Relaxed structures from a DFT study of Sb on N's site at the I2 stacking fault on (0001) in GaN (P63mc)

They can include metastable forms and reference structures, such as a clean host or a free molecule. Learned potentials proposed many of the starting structures, and made any amorphous part.

A guest at one site (Ga120N119Sb), relaxed in r2SCAN:
240
Lattice="9.551 -5.5143 0 0 11.0286 0 -1.5918 -0.9191 25.9299" pbc="T T T"
Ga 4.775 -2.757 0.022
Ga 7.959 -2.757 0.019
Ga 0 0 0.022
Ga 3.183 0.003 0.011
Ga 6.368 0.003 0.01
Ga 1.593 2.755 0.011
Ga 4.775 2.757 0.005
Ga 7.957 2.755 0.01
Ga 0 5.514 0.022
Ga 3.186 5.514 0.01
Ga 6.364 5.514 0.01
Ga 1.592 8.272 0.019
N 4.775 -2.757 1.965
N 7.959 -2.757 1.963
N -0.001 0 1.966
N 3.183 0.001 1.958
N 6.368 0.001 1.958
N 1.592 2.756 1.958
N 4.775 2.757 1.954
N 7.958 2.756 1.957
N -0.001 5.514 1.965
N 3.184 5.515 1.958
N 6.366 5.514 1.957
N 1.591 8.272 1.963
Ga 6.367 -3.677 2.596
Ga 1.592 -0.918 2.597
Ga 4.775 -0.917 2.594
Ga 7.958 -0.919 2.597
Ga 0 1.839 2.597
Ga 3.184 1.839 2.593
Ga 6.366 1.839 2.593
Ga 1.593 4.595 2.594
Ga 4.775 4.595 2.593
Ga 7.957 4.594 2.594
Ga -0.002 7.353 2.596
Ga 3.183 7.352 2.597
N 6.367 -3.677 4.54
N 1.591 -0.919 4.543
N 4.776 -0.919 4.541
N 7.959 -0.919 4.542
N -0.001 1.838 4.543
N 3.183 1.838 4.54
N 6.367 1.838 4.54
N 1.592 4.596 4.541
N 4.775 4.596 4.54
N 7.957 4.594 4.54
N -0.001 7.353 4.54
N 3.183 7.353 4.542
Ga 4.776 -2.758 5.175
Ga 7.957 -2.758 5.176
Ga -0.002 -0.001 5.176
Ga 3.183 0 5.175
Ga 6.368 0 5.176
Ga 1.591 2.758 5.175
Ga 4.776 2.758 5.174
Ga 7.959 2.756 5.176
Ga 0 5.516 5.175
Ga 3.183 5.515 5.176
Ga 6.366 5.515 5.176
Ga 1.59 8.271 5.176
N 4.778 -2.758 7.121
N 7.956 -2.76 7.122
N -0.005 -0.003 7.123
N 3.183 -0.002 7.121
N 6.37 -0.002 7.123
N 1.59 2.758 7.121
N 4.777 2.758 7.121
N 7.961 2.755 7.121
N 0 5.517 7.121
N 3.183 5.518 7.123
N 6.366 5.517 7.121
N 1.588 8.27 7.122
Ga 6.367 -3.676 7.767
Ga 1.589 -0.921 7.754
Ga 4.777 -0.921 7.754
Ga 7.965 -0.923 7.756
Ga -0.004 1.837 7.754
Ga 3.183 1.838 7.751
Ga 6.37 1.837 7.754
Ga 1.591 4.598 7.754
Ga 4.775 4.598 7.754
Ga 7.952 4.591 7.756
Ga -0.001 7.352 7.767
Ga 3.183 7.36 7.756
N 6.367 -3.677 9.719
N 1.585 -0.92 9.699
N 4.781 -0.92 9.699
N 7.976 -0.929 9.701
N -0.004 1.833 9.699
N 3.183 1.838 9.696
N 6.371 1.833 9.7
N 1.594 4.601 9.699
N 4.773 4.601 9.7
N 7.942 4.585 9.701
N 0 7.352 9.719
N 3.183 7.372 9.701
Ga -0.019 -0.011 10.317
Ga 3.183 -0.005 10.319
Ga 6.386 -0.011 10.317
Ga 1.588 2.759 10.319
Ga 4.779 2.759 10.319
Ga 3.183 5.535 10.317
Ga 4.776 -2.751 10.353
Ga 7.964 -2.762 10.353
Ga 7.954 2.752 10.353
Ga 0.006 5.512 10.353
Ga 6.361 5.512 10.353
Ga 1.59 8.278 10.353
N 7.97 -2.766 12.308
N 4.778 -2.744 12.308
N -0.04 -0.023 12.255
N 3.184 -0.003 12.266
N 6.407 -0.023 12.255
N 7.949 2.748 12.308
N 1.59 2.758 12.266
N 4.778 2.758 12.266
N 0.013 5.509 12.308
N 6.355 5.509 12.308
N 3.184 5.56 12.255
N 1.59 8.285 12.308
Ga 1.549 0.894 12.84
Ga 4.819 0.894 12.841
Ga 3.184 3.726 12.841
Ga 7.95 -4.606 12.945
Ga 6.381 -1.841 12.945
Ga 7.968 0.908 12.945
Ga 1.596 6.446 12.945
Ga 4.771 6.446 12.945
Ga -0.013 9.188 12.945
Ga 3.184 -1.825 12.952
Ga 0.011 3.669 12.952
Ga 6.356 3.669 12.952
N 1.527 0.881 14.766
N 4.841 0.881 14.766
N 3.184 3.751 14.766
N 7.951 -4.609 14.898
N 3.184 -1.817 14.915
N 6.385 -1.839 14.898
N 7.969 0.905 14.898
N 0.019 3.665 14.915
N 6.349 3.665 14.915
N 1.6 6.448 14.898
N 4.769 6.448 14.898
N -0.016 9.189 14.898
Ga 3.184 1.838 15.095
Ga 6.368 -3.676 15.538
Ga 1.575 -0.911 15.543
Ga 4.794 -0.912 15.544
Ga -0.001 1.819 15.543
Ga 6.37 1.819 15.544
Ga 1.608 4.606 15.543
Ga 4.761 4.606 15.543
Ga 0.001 7.352 15.538
Ga 7.976 -0.929 15.556
Ga 7.944 4.586 15.556
Ga 3.184 7.371 15.556
N 6.368 -3.676 17.488
N 1.515 -1.017 17.509
N 4.854 -1.017 17.51
N 7.989 -0.936 17.516
N -0.122 1.82 17.51
Sb 3.185 1.838 17.468
N 6.491 1.82 17.51
N 7.931 4.578 17.516
N 1.547 4.711 17.509
N 4.822 4.711 17.51
N 0.001 7.352 17.488
N 3.185 7.386 17.516
Ga 7.881 -4.624 18.161
Ga 6.433 -1.892 18.161
Ga 3.185 -1.805 18.159
Ga 8.039 0.89 18.161
Ga 0.029 3.66 18.159
Ga 6.34 3.66 18.159
Ga 1.578 6.516 18.161
Ga 4.791 6.516 18.161
Ga -0.064 9.137 18.161
Ga 1.265 0.729 18.303
Ga 5.105 0.729 18.303
Ga 3.185 4.055 18.303
N 7.944 -4.602 20.121
N 3.185 -1.828 20.122
N 6.382 -1.849 20.121
N 7.976 0.912 20.121
N 0.01 3.671 20.122
N 6.359 3.671 20.122
N 1.591 6.451 20.121
N 4.778 6.451 20.121
N -0.013 9.18 20.121
N 1.526 0.881 20.221
N 4.843 0.881 20.221
N 3.185 3.753 20.22
Ga 3.185 1.838 20.713
Ga 6.368 -3.676 20.777
Ga 1.582 -0.955 20.805
Ga 4.787 -0.955 20.805
Ga 7.966 -0.922 20.764
Ga -0.036 1.847 20.805
Ga 6.405 1.847 20.805
Ga 1.567 4.623 20.805
Ga 4.802 4.623 20.805
Ga 7.954 4.592 20.764
Ga 0.001 7.352 20.777
Ga 3.184 7.359 20.764
N 6.368 -3.676 22.724
N 1.592 -0.935 22.744
N 4.776 -0.935 22.744
N 7.958 -0.918 22.717
N -0.014 1.846 22.744
N 3.184 1.838 22.687
N 6.382 1.846 22.744
N 1.578 4.604 22.744
N 4.79 4.604 22.744
N 7.961 4.596 22.717
N 0 7.353 22.724
N 3.184 7.35 22.717
Ga 1.594 0.92 23.342
Ga 4.774 0.92 23.342
Ga 3.184 3.674 23.342
Ga 7.954 -4.599 23.368
Ga 3.184 -1.848 23.375
Ga 6.374 -1.841 23.368
Ga 7.965 0.915 23.368
Ga -0.008 3.681 23.375
Ga 6.376 3.681 23.375
Ga 1.593 6.44 23.368
Ga 4.775 6.44 23.368
Ga -0.006 9.188 23.368
N 7.957 -4.598 25.313
N 3.184 -1.84 25.317
N 6.371 -1.839 25.313
N 1.593 0.92 25.296
N 4.775 0.92 25.296
N 7.962 0.917 25.313
N -0.002 3.677 25.317
N 3.184 3.675 25.296
N 6.369 3.678 25.317
N 1.593 6.437 25.313
N 4.775 6.437 25.313
N -0.004 9.19 25.313

A guest at one site (Ga120N119Sb), relaxed in r2SCAN:
240
Lattice="9.551 -5.5143 0 0 11.0286 0 -1.5918 -0.9191 25.9299" pbc="T T T"
Sb 0.002 0 1.891
N 6.369 0 1.93
N 3.185 5.514 1.93
N 4.805 -2.773 1.953
N 7.914 -2.642 1.95
N 3.308 -0.017 1.95
N 4.749 2.741 1.953
N 7.884 2.659 1.95
N 1.64 2.872 1.95
N 0.001 5.547 1.953
N 6.246 5.497 1.95
N 1.67 8.173 1.95
Ga 6.396 -3.692 2.599
Ga 4.855 -0.948 2.601
Ga 7.947 -0.837 2.601
Ga 3.158 1.823 2.599
Ga 6.305 1.785 2.601
Ga 4.699 4.566 2.601
Ga 1.607 4.677 2.601
Ga 3.249 7.299 2.601
Ga 0.001 7.384 2.599
Ga 1.917 -1.106 2.741
Ga 0.001 2.212 2.741
Ga 7.637 4.408 2.741
N 6.377 -3.681 4.562
N 4.793 -0.926 4.561
N 7.959 -0.901 4.561
N 3.176 1.833 4.562
N 6.354 1.828 4.561
N 1.595 4.613 4.561
N 4.761 4.588 4.561
N 3.199 7.342 4.561
N 0.001 7.362 4.562
N 1.659 -0.957 4.659
N 0.001 1.914 4.659
N 7.894 4.557 4.659
Ga 4.782 -2.76 5.205
Ga 7.935 -2.73 5.244
Ga 0.001 0 5.151
Ga 3.221 0.009 5.244
Ga 6.369 0 5.216
Ga 7.95 2.721 5.244
Ga 1.619 2.784 5.244
Ga 4.771 2.754 5.205
Ga 0.001 5.521 5.205
Ga 3.185 5.514 5.216
Ga 6.332 5.523 5.244
Ga 1.603 8.236 5.244
N 0.001 0 7.126
N 4.775 -2.756 7.157
N 7.946 -2.749 7.183
N 3.198 0.008 7.183
N 6.368 0 7.164
N 7.959 2.742 7.183
N 1.606 2.766 7.183
N 4.778 2.759 7.157
N 0.001 5.513 7.157
N 3.184 5.515 7.164
N 6.354 5.522 7.183
N 1.593 8.256 7.183
Ga 6.36 -3.671 7.815
Ga 1.59 -0.917 7.781
Ga 4.782 -0.922 7.808
Ga 7.96 -0.912 7.808
Ga 0.001 1.836 7.781
Ga 3.192 1.843 7.815
Ga 6.362 1.836 7.808
Ga 1.592 4.602 7.808
Ga 4.771 4.592 7.808
Ga 7.962 4.597 7.781
Ga 0.001 7.344 7.815
Ga 3.19 7.35 7.808
N 1.591 -0.918 9.735
N 0 1.838 9.735
N 7.96 4.596 9.736
N 6.366 -3.675 9.757
N 4.778 -0.921 9.753
N 7.96 -0.915 9.753
N 3.186 1.84 9.757
N 6.364 1.838 9.753
N 1.591 4.6 9.753
N 4.773 4.593 9.753
N 0 7.351 9.757
N 3.187 7.352 9.753
Ga 4.776 -2.757 10.39
Ga 7.962 -2.757 10.378
Ga 0 0.001 10.373
Ga 3.182 -0.002 10.378
Ga 6.368 0.001 10.387
Ga 1.589 2.757 10.378
Ga 4.775 2.758 10.39
Ga 7.958 2.761 10.379
Ga 0 5.516 10.39
Ga 3.184 5.515 10.387
Ga 6.369 5.513 10.379
Ga 1.593 8.275 10.378
N 4.775 -2.757 12.336
N 7.96 -2.757 12.328
N 0 0.001 12.324
N 3.183 0 12.328
N 6.368 0.001 12.334
N 1.59 2.758 12.328
N 4.775 2.758 12.336
N 7.958 2.759 12.329
N -0.001 5.515 12.336
N 3.183 5.515 12.334
N 6.368 5.514 12.329
N 1.592 8.274 12.328
Ga 7.96 -4.595 12.964
Ga 3.183 -1.837 12.967
Ga 6.369 -1.838 12.967
Ga 1.591 0.919 12.964
Ga 4.774 0.919 12.967
Ga 7.959 0.922 12.968
Ga 0 3.676 12.967
Ga 3.182 3.677 12.967
Ga 6.368 3.677 12.969
Ga 1.591 6.436 12.967
Ga 4.777 6.433 12.968
Ga -0.001 9.192 12.964
N 7.959 -4.595 14.914
N 3.183 -1.837 14.914
N 6.368 -1.838 14.914
N 1.59 0.919 14.913
N 4.775 0.919 14.914
N 7.959 0.921 14.916
N 0 3.676 14.914
N 3.183 3.677 14.914
N 6.367 3.677 14.917
N 1.591 6.435 14.914
N 4.776 6.433 14.916
N -0.001 9.192 14.914
Ga 7.959 -0.919 15.55
Ga 3.183 1.839 15.549
Ga 3.183 7.354 15.55
Ga 6.368 -3.676 15.553
Ga 1.591 -0.919 15.552
Ga 4.775 -0.919 15.551
Ga -0.001 1.839 15.552
Ga 6.366 1.839 15.554
Ga 1.591 4.597 15.551
Ga 4.774 4.595 15.554
Ga 7.959 4.596 15.555
Ga 0 7.354 15.553
N 6.368 -3.674 17.5
N 1.593 -0.919 17.499
N 4.775 -0.919 17.496
N 7.959 -0.919 17.494
N -0.001 1.84 17.499
N 3.184 1.839 17.493
N 6.365 1.838 17.5
N 1.591 4.596 17.496
N 4.774 4.595 17.5
N 7.959 4.596 17.503
N 0.001 7.353 17.5
N 3.183 7.354 17.494
Ga 7.959 -4.593 18.136
Ga 3.187 -1.84 18.133
Ga 6.368 -1.834 18.133
Ga 1.594 0.921 18.128
Ga 4.771 0.918 18.133
Ga 7.959 0.917 18.128
Ga -0.001 3.681 18.133
Ga 3.18 3.674 18.133
Ga 6.366 3.676 18.136
Ga 1.595 6.433 18.133
Ga 4.773 6.436 18.128
Ga 0.001 9.191 18.136
N 7.959 -4.59 20.087
N 3.191 -1.842 20.079
N 6.368 -1.829 20.079
N 1.598 0.923 20.071
N 4.768 0.916 20.079
N 7.959 0.913 20.071
N 0 3.685 20.079
N 3.177 3.672 20.079
N 6.364 3.675 20.087
N 1.599 6.43 20.079
N 4.77 6.437 20.071
N 0.004 9.189 20.087
Ga 6.355 -3.667 20.702
Ga 1.606 -0.912 20.702
Ga 4.776 -0.919 20.727
Ga 7.959 -0.919 20.727
Ga 0.013 1.847 20.702
Ga 3.184 1.839 20.727
Ga 6.366 1.823 20.702
Ga 1.592 4.596 20.727
Ga 4.762 4.603 20.702
Ga 7.959 4.596 20.713
Ga 0.001 7.337 20.702
Ga 3.184 7.353 20.727
N 6.343 -3.658 22.643
N 1.621 -0.906 22.643
N 6.365 1.807 22.643
N 0.026 1.857 22.643
N 4.748 4.608 22.643
N 0.004 7.322 22.643
N 4.776 -0.919 22.676
N 7.96 -0.918 22.678
N 3.184 1.838 22.678
N 1.593 4.596 22.676
N 7.96 4.596 22.675
N 3.185 7.352 22.678
Ga 7.96 -4.536 23.22
Ga 6.317 3.647 23.22
Ga 0.052 9.161 23.22
Ga 3.191 -1.84 23.32
Ga 6.367 -1.831 23.32
Ga 1.591 0.918 23.32
Ga 4.771 0.915 23.32
Ga 7.96 0.921 23.32
Ga 0.002 3.684 23.32
Ga 3.178 3.674 23.32
Ga 1.598 6.429 23.32
Ga 4.778 6.433 23.32
N 7.96 -4.513 25.142
N 6.298 3.635 25.142
N 0.072 9.15 25.142
N 3.195 -1.848 25.271
N 6.372 -1.825 25.271
N 1.577 0.91 25.282
N 4.764 0.916 25.271
N 7.96 0.938 25.282
N -0.002 3.689 25.271
N 3.175 3.667 25.271
N 1.606 6.43 25.271
N 4.793 6.424 25.282
Ga 7.96 4.595 25.44
Ga 3.198 -3.684 25.923
Ga 6.383 -3.666 25.915
Ga 1.595 -0.936 25.915
Ga 4.777 -0.919 25.91
Ga -0.013 1.849 25.915
Ga 3.172 1.831 25.923
Ga 6.353 1.845 25.915
Ga -1.591 4.61 25.923
Ga 1.593 4.595 25.91
Ga 4.775 4.578 25.915
Ga 0.017 7.36 25.915

A guest at one site (Ga120N119Sb), relaxed in r2SCAN:
240
Lattice="9.551 -5.5143 0 0 11.0286 0 -1.5918 -0.9191 25.9299" pbc="T T T"
Ga 7.881 -2.728 0.009
Ga 0.027 0.016 0.007
Ga 6.34 0.016 0.007
Ga 9.487 0.053 0.009
Ga 8.037 2.786 0.009
Ga 3.184 5.483 0.007
Ga 6.431 5.568 0.009
Ga 1.578 8.19 0.008
Ga 4.789 8.19 0.008
Ga 3.183 -0.373 0.149
Ga 1.268 2.944 0.149
Ga 5.099 2.944 0.149
N 4.777 -2.774 1.969
N 7.943 -2.75 1.969
N 0.008 0.005 1.97
N 6.359 0.005 1.97
N 7.975 2.765 1.969
N -0.014 5.525 1.969
N 3.183 5.505 1.97
N 6.381 5.525 1.969
N 1.59 8.254 1.969
N 3.183 -0.075 2.066
N 1.526 2.796 2.066
N 4.841 2.796 2.067
Ga 6.367 -3.676 2.624
Ga 7.953 -0.915 2.612
Ga 3.183 1.839 2.559
Ga 7.965 4.599 2.612
Ga 3.183 7.346 2.612
Ga 0 7.353 2.624
Ga 1.566 -0.946 2.652
Ga 4.801 -0.946 2.652
Ga -0.037 1.83 2.652
Ga 6.404 1.83 2.652
Ga 1.581 4.631 2.652
Ga 4.786 4.632 2.652
N 3.183 1.839 4.534
N 6.367 -3.676 4.571
N 1.578 -0.927 4.591
N 4.789 -0.927 4.591
N 7.961 -0.92 4.565
N -0.014 1.831 4.591
N 6.381 1.831 4.591
N 1.591 4.612 4.591
N 4.776 4.612 4.591
N 7.957 4.595 4.565
N 0 7.353 4.571
N 3.183 7.355 4.565
Ga 4.775 -2.763 5.216
Ga 7.953 -2.753 5.216
Ga -0.008 -0.004 5.222
Ga 3.183 0.003 5.189
Ga 6.375 -0.004 5.222
Ga 1.594 2.756 5.189
Ga 4.773 2.756 5.189
Ga 7.964 2.761 5.216
Ga -0.006 5.518 5.216
Ga 3.183 5.524 5.222
Ga 6.373 5.518 5.216
Ga 1.592 8.265 5.216
N 3.183 0.001 7.143
N 1.592 2.757 7.143
N 4.774 2.757 7.143
N 4.774 -2.76 7.16
N 7.956 -2.754 7.16
N -0.002 -0.001 7.164
N 6.369 -0.001 7.164
N 7.961 2.76 7.16
N -0.004 5.515 7.16
N 3.183 5.517 7.164
N 6.371 5.515 7.16
N 1.592 8.268 7.16
Ga 6.367 -3.676 7.797
Ga 1.594 -0.918 7.788
Ga 4.772 -0.918 7.788
Ga 7.959 -0.919 7.799
Ga 0.002 1.84 7.788
Ga 3.183 1.838 7.783
Ga 6.365 1.841 7.787
Ga 1.591 4.593 7.788
Ga 4.776 4.593 7.787
Ga 7.959 4.596 7.8
Ga 0 7.353 7.797
Ga 3.183 7.352 7.799
N 6.367 -3.676 9.741
N 1.593 -0.918 9.736
N 4.774 -0.919 9.736
N 7.959 -0.919 9.743
N 0.001 1.839 9.736
N 3.183 1.838 9.732
N 6.367 1.839 9.735
N 1.591 4.594 9.736
N 4.776 4.594 9.735
N 7.959 4.595 9.744
N 0 7.352 9.741
N 3.183 7.352 9.743
Ga 4.775 -2.756 10.372
Ga 7.96 -2.758 10.372
Ga 0.001 0.001 10.371
Ga 3.183 0.001 10.371
Ga 6.365 0.001 10.369
Ga 1.592 2.756 10.371
Ga 4.774 2.757 10.368
Ga 7.958 2.757 10.372
Ga 0.001 5.513 10.372
Ga 3.184 5.512 10.369
Ga 6.366 5.514 10.372
Ga 1.591 8.273 10.372
N 4.775 -2.756 12.32
N 7.96 -2.758 12.32
N 0 0 12.321
N 3.183 0.001 12.32
N 6.366 0.001 12.318
N 1.592 2.756 12.32
N 4.774 2.757 12.317
N 7.959 2.757 12.32
N 0 5.513 12.32
N 3.184 5.513 12.318
N 6.367 5.514 12.32
N 1.591 8.273 12.32
Ga 7.959 -4.595 12.957
Ga 3.183 -1.838 12.957
Ga 6.368 -1.838 12.953
Ga 1.592 0.919 12.958
Ga 4.775 0.92 12.956
Ga 7.959 0.918 12.954
Ga 0 3.675 12.957
Ga 3.184 3.676 12.956
Ga 6.366 3.675 12.953
Ga 1.592 6.434 12.953
Ga 4.775 6.433 12.954
Ga 0 9.19 12.957
N 7.958 -4.595 14.906
N 3.183 -1.84 14.906
N 6.368 -1.839 14.899
N 1.592 0.919 14.909
N 4.777 0.92 14.905
N 7.959 0.918 14.901
N -0.001 3.676 14.906
N 3.185 3.676 14.905
N 6.366 3.675 14.899
N 1.592 6.434 14.899
N 4.775 6.433 14.901
N 0 9.189 14.906
Ga 6.364 -3.674 15.541
Ga 1.592 -0.921 15.544
Ga 4.778 -0.921 15.536
Ga 7.956 -0.918 15.541
Ga -0.001 1.838 15.544
Ga 3.185 1.839 15.544
Ga 6.371 1.84 15.541
Ga 1.592 4.598 15.536
Ga 4.779 4.597 15.541
Ga 7.956 4.593 15.536
Ga 0 7.348 15.541
Ga 3.183 7.348 15.541
N 6.36 -3.672 17.487
N 1.592 -0.924 17.495
N 4.782 -0.923 17.479
N 7.952 -0.916 17.487
N -0.004 1.84 17.495
N 3.188 1.84 17.495
N 6.374 1.842 17.487
N 1.592 4.602 17.479
N 4.783 4.599 17.487
N 7.953 4.591 17.479
N 0 7.344 17.487
N 3.183 7.344 17.487
Ga 7.945 -4.602 18.11
Ga 3.197 -1.847 18.11
Ga 6.368 -1.839 18.135
Ga 1.592 0.919 18.121
Ga 4.79 0.912 18.11
Ga 7.959 0.919 18.135
Ga -0.001 3.691 18.11
Ga 3.185 3.691 18.11
Ga 6.367 3.676 18.135
Ga 1.592 6.433 18.135
Ga 4.776 6.433 18.135
Ga -0.013 9.181 18.11
N 7.931 -4.608 20.051
N 3.209 -1.857 20.051
N 6.367 -1.838 20.086
N 1.592 0.919 20.082
N 4.804 0.906 20.051
N 7.959 0.919 20.084
N -0.003 3.707 20.051
N 3.187 3.707 20.051
N 6.368 3.676 20.086
N 1.592 6.432 20.086
N 4.776 6.433 20.084
N -0.025 9.172 20.051
Ga 1.592 -0.978 20.627
Ga -0.051 1.867 20.627
Ga 3.235 1.867 20.627
Ga 6.361 -3.674 20.728
Ga 4.774 -0.918 20.728
Ga 7.954 -0.915 20.728
Ga 6.374 1.841 20.728
Ga 1.592 4.593 20.728
Ga 4.781 4.599 20.728
Ga 7.961 4.596 20.728
Ga -0.001 7.345 20.728
Ga 3.185 7.345 20.728
N 1.592 -1.001 22.55
N -0.071 1.879 22.55
N 3.255 1.879 22.549
N 6.358 -3.667 22.678
N 4.76 -0.91 22.69
N 7.946 -0.916 22.678
N 6.377 1.848 22.678
N 1.592 4.577 22.69
N 4.788 4.599 22.678
N 7.975 4.604 22.69
N 0.003 7.339 22.678
N 3.18 7.339 22.678
Ga 1.592 0.919 22.847
Ga 7.957 -4.578 23.323
Ga 3.17 -1.848 23.323
Ga 6.355 -1.831 23.33
Ga 4.777 0.936 23.323
Ga 7.959 0.919 23.318
Ga -0.016 3.669 23.323
Ga 3.2 3.669 23.323
Ga 6.38 3.684 23.33
Ga 1.592 6.418 23.33
Ga 4.775 6.433 23.318
Ga 0.014 9.18 23.323
Sb 1.592 0.92 25.228
N 7.836 -4.578 25.288
N 3.23 -1.953 25.288
N 6.339 -1.821 25.291
N 4.898 0.936 25.288
N 7.959 0.919 25.268
N 6.395 3.693 25.291
N -0.076 3.774 25.288
N 3.26 3.775 25.288
N 1.592 6.401 25.291
N 4.775 6.434 25.268
N -0.047 9.076 25.288
